Relaxed structures: Pbam Bi2Al4O9(010) on Fd-3m Si(100)

2 cells of Bi2Al4O9(010) on 6 of Si(100), with [100] along [011]; the film is strained by +1.5% and −0.2% in the plane and −0.4% along its normal. The learned potential PET-MAD placed the film on the substrate, for up to three pairs of terminations. DFT then relaxed up to 6 Å on each side of the interface, with the rest of the substrate held and the rest of the film rigid, and the same atoms of each slab alone.

The interface (40 Al, 20 Bi, 12 H, 90 O and 102 Si atoms), relaxed in r2SCAN+rVV10:
264
Lattice="7.6806 0 0 0 11.5209 0 0 0 60.48" pbc="T T F"
H 1.923 1.66 7.474
H 5.763 1.66 7.474
H 1.923 5.5 7.474
H 5.763 5.5 7.474
H 1.923 9.34 7.474
H 5.763 9.34 7.474
H 1.915 3.691 8.623
H 5.755 3.691 8.623
H 1.915 7.531 8.623
H 5.755 7.531 8.623
H 1.915 11.371 8.623
H 5.755 11.371 8.623
Si 1.92 2.223 8.847
Si 5.76 2.223 8.847
Si 1.92 6.063 8.847
Si 5.76 6.063 8.847
Si 1.92 9.904 8.847
Si 5.76 9.904 8.847
Si 3.839 1.896 10.138
Si 7.679 1.896 10.138
Si 3.839 5.736 10.138
Si 7.679 5.736 10.138
Si 3.839 9.576 10.138
Si 7.679 9.576 10.138
Si 0 3.818 11.495
Si 3.841 3.818 11.495
Si 0 7.658 11.495
Si 3.841 7.658 11.495
Si 0 11.498 11.495
Si 3.841 11.498 11.495
Si 1.92 0.002 12.851
Si 5.76 0.002 12.851
Si 1.92 3.842 12.851
Si 5.76 3.842 12.851
Si 1.92 7.683 12.851
Si 5.76 7.683 12.851
Si 1.92 1.92 14.206
Si 5.76 1.92 14.206
Si 1.92 5.76 14.206
Si 5.76 5.76 14.206
Si 1.92 9.601 14.206
Si 5.76 9.601 14.206
Si 0 1.92 15.563
Si 3.84 1.92 15.563
Si 0 5.76 15.563
Si 3.84 5.76 15.563
Si 0 9.601 15.563
Si 3.84 9.601 15.563
Si 0 0 16.921
Si 3.84 0 16.921
Si 0 3.84 16.921
Si 3.84 3.84 16.921
Si 0 7.681 16.921
Si 3.84 7.681 16.921
Si 1.92 0 18.279
Si 5.76 0 18.279
Si 1.92 3.84 18.279
Si 5.76 3.84 18.279
Si 1.92 7.681 18.279
Si 5.76 7.681 18.279
Si 1.92 1.92 19.637
Si 5.76 1.92 19.637
Si 1.92 5.76 19.637
Si 5.76 5.76 19.637
Si 1.92 9.601 19.637
Si 5.76 9.601 19.637
Si 0 1.92 20.994
Si 3.84 1.92 20.994
Si 0 5.76 20.994
Si 3.84 5.76 20.994
Si 0 9.601 20.994
Si 3.84 9.601 20.994
Si 0 0 22.352
Si 3.84 0 22.352
Si 0 3.84 22.352
Si 3.84 3.84 22.352
Si 0 7.681 22.352
Si 3.84 7.681 22.352
Si 1.92 0 23.71
Si 5.76 0 23.71
Si 1.92 3.84 23.71
Si 5.76 3.84 23.71
Si 1.92 7.681 23.71
Si 5.76 7.681 23.71
Si 1.92 1.92 25.068
Si 5.76 1.92 25.068
Si 1.92 5.76 25.068
Si 5.76 5.76 25.068
Si 1.92 9.601 25.068
Si 5.76 9.601 25.068
Si 7.676 9.636 26.331
Si 7.666 1.938 26.401
Si 0.02 5.722 26.384
Si 3.838 1.931 26.524
Si 3.829 5.72 26.502
Si 3.841 9.629 26.472
Si 0.158 7.706 27.575
Si 7.549 11.512 27.677
Si 7.642 3.839 27.79
Si 3.855 7.69 27.81
Si 3.833 -0.001 27.926
Si 3.811 3.828 28.006
Si 5.967 7.694 28.899
Si 1.728 11.446 29.04
Si 1.88 7.729 29.155
Si 5.814 0.03 29.279
Si 1.75 3.788 29.333
Si 5.858 3.816 29.324
Si 6.431 5.915 30.418
Si 6.468 9.53 30.381
Si 1.073 1.64 30.475
Si 1.226 5.886 30.467
Si 1.242 9.634 30.475
Si 6.326 1.875 30.725
Bi 4.567 7.859 31.418
O 2.103 1.226 31.838
Bi 3.424 2.985 31.802
O 1.982 6.199 31.871
O 1.928 9.912 31.931
Al 2.413 11.258 32.953
O 1.966 3.729 33.115
Al 2.381 5.397 33.361
O 4.144 11.184 33.446
O 4.184 5.383 33.565
O 4.122 8.23 33.623
O 4.191 2.49 33.7
Al 5.114 1.035 34.37
Al 5.029 9.757 34.359
O 1.494 11.438 34.419
Al 5.112 4.005 34.479
Al 5.095 6.829 34.45
O 1.555 6.01 34.743
O 6.246 11.157 34.738
O 6.232 2.543 34.834
O 6.266 5.427 34.833
O 6.194 8.31 34.821
Bi 2.429 2.456 35.549
Al 0.169 11.23 35.524
Bi 2.395 8.224 35.564
Al 0.149 5.529 35.667
O 4.133 1.065 35.941
O 4.089 9.768 35.925
O 4.066 3.998 35.97
O 4.1 6.855 35.985
O 0.269 4.025 36.632
O 0.264 9.799 36.615
O 0.228 1.105 36.658
O 0.141 6.915 36.758
Bi 6.373 2.563 36.971
Al 3.88 5.422 37.043
Bi 6.329 8.42 36.977
Al 3.896 11.173 37.015
O 2.243 5.452 37.634
O 2.261 11.204 37.629
O 2.295 2.553 37.741
O 2.29 8.306 37.726
Al 1.203 1.062 38.33
Al 1.206 4.066 38.325
O 5.043 5.439 38.33
Al 1.203 6.822 38.33
Al 1.206 9.826 38.325
O 5.043 11.199 38.33
O 0.11 2.564 38.881
O 0.11 8.325 38.881
O 0.155 5.444 39.034
O 0.155 11.205 39.034
Al 6.188 5.442 39.643
Al 6.188 11.202 39.643
Bi 3.753 2.571 39.651
Bi 3.753 8.332 39.651
O 2.188 1.113 39.987
O 2.188 4.006 39.988
O 2.188 6.873 39.987
O 2.188 9.766 39.988
O 6.02 1.116 40.701
O 6.025 4.005 40.701
O 6.02 6.876 40.701
O 6.025 9.765 40.701
Bi 7.591 2.567 41.038
Al 2.349 5.442 41.048
Bi 7.591 8.327 41.038
Al 2.349 11.202 41.048
O 3.997 5.444 41.652
O 3.997 11.205 41.652
O 3.957 2.562 41.808
O 3.957 8.322 41.808
Al 5.045 1.06 42.363
Al 5.048 4.068 42.366
O 1.204 5.447 42.362
Al 5.045 6.821 42.363
Al 5.048 9.829 42.366
O 1.204 11.207 42.362
O 6.137 2.567 42.914
O 6.137 8.327 42.914
O 6.099 5.446 43.07
O 6.099 11.206 43.07
Bi 2.5 2.562 43.69
Al 0.064 5.444 43.681
Bi 2.5 8.323 43.69
Al 0.064 11.205 43.681
O 4.059 1.125 44.027
O 4.068 4.013 44.026
O 4.059 6.885 44.027
O 4.068 9.773 44.026
O 0.226 1.123 44.736
O 0.227 4.01 44.739
O 0.226 6.883 44.736
O 0.227 9.77 44.739
Bi 6.34 2.557 45.07
Al 3.902 5.447 45.085
Bi 6.34 8.317 45.07
Al 3.902 11.207 45.085
O 2.258 5.445 45.7
O 2.258 11.205 45.7
O 2.3 2.565 45.849
O 2.3 8.326 45.849
Al 1.203 1.062 46.403
Al 1.206 4.066 46.398
O 5.043 5.439 46.403
Al 1.203 6.822 46.403
Al 1.206 9.826 46.398
O 5.043 11.199 46.403
O 0.11 2.564 46.955
O 0.11 8.325 46.955
O 0.146 5.434 47.09
O 0.146 11.195 47.09
Bi 3.762 2.504 47.736
Al 6.193 5.476 47.717
Bi 3.762 8.265 47.736
Al 6.193 11.237 47.717
O 2.213 3.97 48.005
O 2.213 9.73 48.005
O 2.139 1.096 48.094
O 2.139 6.856 48.094
O 5.981 1.132 48.791
O 5.965 4.038 48.782
O 5.981 6.892 48.791
O 5.965 9.799 48.782
Bi 0.037 2.707 49.14
Al 2.227 5.372 49.102
Bi 0.037 8.467 49.14
Al 2.227 11.133 49.102
O 3.891 2.588 49.88
O 3.784 5.468 49.949
O 3.891 8.348 49.88
O 3.784 11.228 49.949
O 0.796 4.952 50.007
O 0.796 10.713 50.007
Al 4.988 1.126 50.322
Al 4.966 4.077 50.333
Al 4.988 6.886 50.322
Al 4.966 9.837 50.333
O 5.792 2.636 51.248
O 5.865 5.492 51.198
O 5.792 8.397 51.248
O 5.865 11.253 51.198
Al 7.656 5.422 51.481
Al 7.656 11.182 51.481
O 0.526 1.286 51.838
O 0.526 7.047 51.838
O 0.224 4.244 52.739
O 0.224 10.004 52.739
Bi 7.011 2.464 53
Bi 7.011 8.224 53

The strained slab of Pbam Bi2Al4O9(010) alone (40 Al, 20 Bi and 90 O atoms), relaxed in r2SCAN+rVV10:
150
Lattice="7.6806 0 0 0 11.5209 0 0 0 34.56" pbc="T T F"
Bi 3.097 2.657 6.638
Bi 3.097 8.418 6.638
O 2.16 0.904 6.918
O 2.16 6.664 6.918
O 1.883 3.846 7.759
O 1.884 9.607 7.758
Al 2.426 5.465 8.152
Al 2.427 11.226 8.152
O 4.269 2.49 8.416
O 4.218 5.395 8.436
O 4.269 8.25 8.416
O 4.219 11.155 8.436
Al 5.119 1.048 9.308
Al 5.091 4.003 9.32
Al 5.119 6.808 9.308
Al 5.092 9.764 9.32
O 1.609 0.154 9.635
O 1.608 5.914 9.635
O 6.299 5.418 9.694
O 6.299 11.178 9.694
O 6.199 2.541 9.754
O 6.199 8.301 9.754
Bi 2.376 2.417 10.49
Al 0.176 5.508 10.543
Bi 2.376 8.177 10.49
Al 0.176 11.269 10.543
O 4.122 1.084 10.861
O 4.098 3.993 10.852
O 4.122 6.845 10.861
O 4.098 9.753 10.852
O 0.176 1.146 11.643
O 0.258 4.028 11.553
O 0.175 6.905 11.643
O 0.258 9.789 11.553
Bi 6.325 2.62 11.9
Al 3.888 5.409 11.93
Bi 6.326 8.38 11.9
Al 3.888 11.169 11.93
O 2.287 2.539 12.647
O 2.253 5.445 12.552
O 2.287 8.3 12.647
O 2.253 11.206 12.553
Al 1.196 1.06 13.249
Al 1.199 4.064 13.244
O 5.036 5.437 13.249
Al 1.196 6.821 13.249
Al 1.199 9.825 13.244
O 5.036 11.197 13.249
O 0.103 2.563 13.801
O 0.103 8.323 13.801
O 0.148 5.443 13.954
O 0.148 11.203 13.954
Bi 3.746 2.57 14.571
Al 6.181 5.44 14.563
Bi 3.746 8.33 14.571
Al 6.181 11.201 14.563
O 2.181 1.111 14.907
O 2.181 4.004 14.908
O 2.181 6.872 14.907
O 2.181 9.765 14.908
O 6.013 1.115 15.621
O 6.018 4.003 15.621
O 6.013 6.875 15.621
O 6.018 9.763 15.621
Bi 7.584 2.565 15.958
Al 2.342 5.44 15.967
Bi 7.584 8.326 15.958
Al 2.342 11.2 15.967
O 3.99 5.443 16.572
O 3.99 11.203 16.572
O 3.95 2.56 16.728
O 3.95 8.321 16.728
Al 5.037 1.059 17.283
Al 5.041 4.067 17.286
O 1.197 5.445 17.282
Al 5.037 6.819 17.283
Al 5.041 9.827 17.286
O 1.197 11.206 17.282
O 6.13 2.565 17.834
O 6.13 8.326 17.834
O 6.092 5.444 17.99
O 6.092 11.204 17.99
Bi 2.492 2.561 18.61
Al 0.057 5.443 18.601
Bi 2.492 8.321 18.61
Al 0.057 11.203 18.601
O 4.052 1.123 18.947
O 4.061 4.011 18.946
O 4.052 6.883 18.947
O 4.061 9.772 18.946
O 0.219 1.121 19.656
O 0.22 4.008 19.659
O 0.219 6.882 19.656
O 0.22 9.769 19.659
Bi 6.333 2.555 19.99
Al 3.895 5.446 20.005
Bi 6.333 8.316 19.99
Al 3.895 11.206 20.005
O 2.251 5.443 20.62
O 2.251 11.204 20.62
O 2.293 2.564 20.769
O 2.293 8.324 20.769
Al 1.196 1.06 21.323
Al 1.199 4.064 21.318
O 5.036 5.437 21.323
Al 1.196 6.821 21.323
Al 1.199 9.825 21.318
O 5.036 11.197 21.323
O 0.103 2.563 21.874
O 0.103 8.323 21.874
O 0.139 5.433 22.01
O 0.139 11.194 22.01
Al 6.186 5.475 22.637
Al 6.186 11.235 22.637
Bi 3.755 2.503 22.656
Bi 3.755 8.263 22.656
O 2.206 3.968 22.925
O 2.206 9.729 22.925
O 2.132 1.095 23.014
O 2.132 6.855 23.014
O 5.974 1.13 23.711
O 5.958 4.037 23.702
O 5.974 6.891 23.711
O 5.958 9.797 23.702
Al 2.22 5.371 24.022
Al 2.22 11.131 24.022
Bi 0.03 2.705 24.06
Bi 0.03 8.466 24.06
O 3.884 2.586 24.8
O 3.884 8.347 24.8
O 0.789 4.951 24.927
O 3.776 5.466 24.868
O 0.789 10.711 24.927
O 3.776 11.226 24.868
Al 4.981 1.124 25.242
Al 4.981 6.885 25.242
Al 4.959 4.075 25.253
Al 4.959 9.835 25.253
O 5.858 5.491 26.118
O 5.858 11.251 26.118
O 5.785 2.635 26.168
O 5.785 8.395 26.168
Al 7.649 5.42 26.401
Al 7.649 11.181 26.401
O 0.519 1.285 26.758
O 0.519 7.045 26.758
O 0.217 4.242 27.659
O 0.217 10.002 27.659
Bi 7.004 2.462 27.92
Bi 7.004 8.223 27.92
